Relaxed structures from a DFT study of these cases:
- W in place of one Ti atom 0.2 Å below the TiN(100) surface
- W in place of one Ti atom 2.2 Å below the TiN(100) surface
- W in place of one Ti atom 4.2 Å below the TiN(100) surface

They can include metastable forms, forms that only their symmetry keeps from distorting, and reference structures, such as a clean host or a free molecule. Many lattices were held, and may come from another functional. Learned potentials proposed many of the starting structures, and made any amorphous part.

A slab (48 N, 47 Ti and 1 W atoms), relaxed in rev-vdW-DF2 with the first 32 atoms held:
96
Lattice="8.4645 0 0 0 8.4645 0 0 0 24.1" pbc="T T F"
N 0 0 5.5
Ti 2.116 0 5.5
N 4.232 0 5.5
Ti 6.348 0 5.5
Ti 0 2.116 5.5
N 2.116 2.116 5.5
Ti 4.232 2.116 5.5
N 6.348 2.116 5.5
N 0 4.232 5.5
Ti 2.116 4.232 5.5
N 4.232 4.232 5.5
Ti 6.348 4.232 5.5
Ti 0 6.348 5.5
N 2.116 6.348 5.5
Ti 4.232 6.348 5.5
N 6.348 6.348 5.5
Ti 0 0 7.616
N 2.116 0 7.616
Ti 4.232 0 7.616
N 6.348 0 7.616
N 0 2.116 7.616
Ti 2.116 2.116 7.616
N 4.232 2.116 7.616
Ti 6.348 2.116 7.616
Ti 0 4.232 7.616
N 2.116 4.232 7.616
Ti 4.232 4.232 7.616
N 6.348 4.232 7.616
N 0 6.348 7.616
Ti 2.116 6.348 7.616
N 4.232 6.348 7.616
Ti 6.348 6.348 7.616
N 0 0 9.735
Ti 2.116 0.002 9.725
N 4.232 0 9.735
Ti 6.348 0.008 9.711
Ti 0.002 2.116 9.725
N 2.116 2.116 9.735
Ti 4.23 2.116 9.725
N 6.348 2.116 9.737
N 0 4.232 9.735
Ti 2.116 4.231 9.725
N 4.232 4.232 9.735
Ti 6.348 4.224 9.712
Ti 0.008 6.348 9.712
N 2.116 6.348 9.737
Ti 4.224 6.348 9.711
N 6.348 6.348 9.75
N 2.116 0.001 11.813
N 6.348 0.003 11.812
N 0.001 2.116 11.813
N 4.231 2.116 11.813
N 2.116 4.231 11.813
N 6.348 4.229 11.812
N 0.003 6.348 11.812
N 4.229 6.348 11.812
Ti 2.116 2.116 11.856
Ti 6.348 2.116 11.859
Ti 4.234 4.234 11.862
Ti 8.462 4.234 11.862
Ti 2.116 6.348 11.858
Ti 6.348 6.348 11.858
Ti 4.234 8.462 11.862
Ti 8.462 8.462 11.862
Ti 2.115 0.002 13.908
Ti 6.348 0.005 13.923
Ti 0.002 2.116 13.909
Ti 4.23 2.116 13.908
Ti 2.116 4.23 13.909
Ti 6.348 4.227 13.923
Ti 0.005 6.348 13.923
Ti 4.227 6.348 13.923
N 6.348 6.348 13.894
N 2.116 2.116 13.964
N 6.348 2.116 13.965
N 4.233 4.233 13.964
N 8.463 4.233 13.964
N 2.116 6.348 13.965
N 4.233 8.464 13.964
N 8.463 8.464 13.964
Ti 0.003 0.003 15.94
Ti 4.228 0.003 15.94
Ti 2.116 2.116 15.934
Ti 6.348 2.115 15.944
Ti 0.003 4.228 15.94
Ti 4.228 4.228 15.94
Ti 2.116 6.348 15.944
W 6.347 6.349 15.877
N 2.115 0.006 16.107
N 0.006 2.116 16.107
N 4.225 2.116 16.107
N 2.115 4.226 16.107
N 6.348 0.006 16.155
N 6.348 4.227 16.154
N 0.005 6.348 16.154
N 4.226 6.348 16.155

A slab (48 N, 47 Ti and 1 W atoms), relaxed in rev-vdW-DF2 with the first 32 atoms held:
96
Lattice="8.4645 0 0 0 8.4645 0 0 0 24.1" pbc="T T F"
N 0 0 5.5
Ti 2.116 0 5.5
N 4.232 0 5.5
Ti 6.348 0 5.5
Ti 0 2.116 5.5
N 2.116 2.116 5.5
Ti 4.232 2.116 5.5
N 6.348 2.116 5.5
N 0 4.232 5.5
Ti 2.116 4.232 5.5
N 4.232 4.232 5.5
Ti 6.348 4.232 5.5
Ti 0 6.348 5.5
N 2.116 6.348 5.5
Ti 4.232 6.348 5.5
N 6.348 6.348 5.5
Ti 0 0 7.616
N 2.116 0 7.616
Ti 4.232 0 7.616
N 6.348 0 7.616
N 0 2.116 7.616
Ti 2.116 2.116 7.616
N 4.232 2.116 7.616
Ti 6.348 2.116 7.616
Ti 0 4.232 7.616
N 2.116 4.232 7.616
Ti 4.232 4.232 7.616
N 6.348 4.232 7.616
N 0 6.348 7.616
Ti 2.116 6.348 7.616
N 4.232 6.348 7.616
Ti 6.348 6.348 7.616
N 0 0.001 9.736
Ti 2.116 0 9.725
N 4.232 0.001 9.738
Ti 6.349 0 9.725
Ti 0 2.116 9.718
N 2.117 2.116 9.738
Ti 4.232 2.116 9.692
N 6.348 2.116 9.739
N 0 4.232 9.736
Ti 2.116 4.233 9.725
N 4.232 4.232 9.739
Ti 6.349 4.233 9.725
Ti 0 6.349 9.722
N 2.117 6.348 9.736
Ti 4.232 6.349 9.718
N 6.348 6.348 9.736
N 2.119 0.003 11.815
N 6.346 0.003 11.815
N 0 2.116 11.81
N 4.232 2.116 11.802
N 2.119 4.23 11.815
N 6.347 4.23 11.815
N 0 6.349 11.813
N 4.232 6.348 11.81
Ti 0 0.006 11.865
Ti 2.105 2.116 11.855
Ti 6.359 2.116 11.856
Ti 0 4.227 11.865
Ti 4.233 4.243 11.856
Ti 2.122 6.349 11.865
Ti 6.343 6.349 11.865
Ti 4.233 8.454 11.855
Ti 2.117 0.001 13.91
Ti 6.348 0.001 13.911
Ti 0.001 2.117 13.91
Ti 2.117 4.233 13.911
Ti 6.348 4.232 13.911
Ti 0 6.349 13.909
Ti 4.233 6.349 13.91
N 2.089 2.116 13.967
W 4.233 2.118 13.97
N 6.378 2.117 13.968
N 0 4.235 13.968
N 4.233 4.262 13.968
N 2.115 6.349 13.968
N 6.351 6.349 13.968
N 4.232 8.438 13.967
N 0 8.463 13.968
Ti 0.001 -0.001 15.941
Ti 4.233 0.006 15.949
Ti 2.122 2.117 15.949
Ti 6.344 2.117 15.949
Ti 0.001 4.234 15.941
Ti 4.233 4.228 15.949
Ti 2.115 6.349 15.941
Ti 6.35 6.349 15.941
N 2.118 0.002 16.104
N 6.348 0.002 16.104
N 0.001 2.117 16.116
N 2.118 4.232 16.104
N 6.348 4.232 16.105
N 0 6.349 16.111
N 4.233 6.349 16.116
N 4.233 2.117 16.209

A slab (48 N, 47 Ti and 1 W atoms), relaxed in rev-vdW-DF2 with the first 32 atoms held:
96
Lattice="8.4645 0 0 0 8.4645 0 0 0 24.1" pbc="T T F"
N 0 0 5.5
Ti 2.116 0 5.5
N 4.232 0 5.5
Ti 6.348 0 5.5
Ti 0 2.116 5.5
N 2.116 2.116 5.5
Ti 4.232 2.116 5.5
N 6.348 2.116 5.5
N 0 4.232 5.5
Ti 2.116 4.232 5.5
N 4.232 4.232 5.5
Ti 6.348 4.232 5.5
Ti 0 6.348 5.5
N 2.116 6.348 5.5
Ti 4.232 6.348 5.5
N 6.348 6.348 5.5
Ti 0 0 7.616
N 2.116 0 7.616
Ti 4.232 0 7.616
N 6.348 0 7.616
N 0 2.116 7.616
Ti 2.116 2.116 7.616
N 4.232 2.116 7.616
Ti 6.348 2.116 7.616
Ti 0 4.232 7.616
N 2.116 4.232 7.616
Ti 4.232 4.232 7.616
N 6.348 4.232 7.616
N 0 6.348 7.616
Ti 2.116 6.348 7.616
N 4.232 6.348 7.616
Ti 6.348 6.348 7.616
N 0.001 0 9.738
Ti 2.116 0.017 9.708
N 4.232 -0.001 9.738
Ti 6.348 0 9.724
Ti 0 2.116 9.723
N 2.116 2.116 9.734
Ti 4.232 2.116 9.724
N 6.349 2.116 9.736
N 0.001 4.233 9.738
Ti 2.116 4.215 9.708
N 4.232 4.233 9.738
Ti 6.348 4.232 9.724
Ti 4.25 6.348 9.708
N 6.348 6.348 9.734
Ti 8.447 6.348 9.708
N 2.116 6.348 9.75
N 2.117 0.025 11.809
N 6.349 0.002 11.815
N 4.234 2.116 11.815
N 8.462 2.116 11.815
N 2.117 4.21 11.809
N 6.349 4.23 11.815
N 4.254 6.348 11.809
N 8.438 6.348 11.808
Ti 4.235 0.003 11.867
Ti 8.463 0.002 11.867
Ti 2.116 2.117 11.863
Ti 6.348 2.116 11.862
Ti 4.236 4.229 11.867
Ti 8.463 4.23 11.867
W 2.114 6.35 11.904
Ti 6.347 6.348 11.863
Ti 2.115 0.002 13.908
Ti 0.007 2.116 13.913
Ti 4.226 2.116 13.913
Ti 2.115 4.228 13.909
Ti 6.348 4.238 13.913
Ti 4.236 6.349 13.909
Ti 8.462 6.349 13.908
Ti 6.348 8.458 13.913
N 2.116 2.115 13.978
N 6.349 2.116 13.972
N 0.001 4.233 13.969
N 4.231 4.233 13.969
N 2.117 6.347 14.033
N 6.349 6.348 13.977
N 0.001 8.464 13.969
N 4.231 8.464 13.968
Ti 4.235 0.003 15.945
Ti 8.461 0.003 15.945
Ti 2.116 2.116 15.95
Ti 6.348 2.116 15.943
Ti 4.236 4.228 15.945
Ti 8.461 4.229 15.945
Ti 2.116 6.348 15.956
Ti 6.348 6.348 15.95
N 2.116 0.005 16.118
N 6.348 0.001 16.115
N 4.234 2.116 16.116
N 8.463 2.116 16.115
N 2.116 4.226 16.118
N 6.348 4.231 16.116
N 4.238 6.348 16.118
N 8.459 6.348 16.118
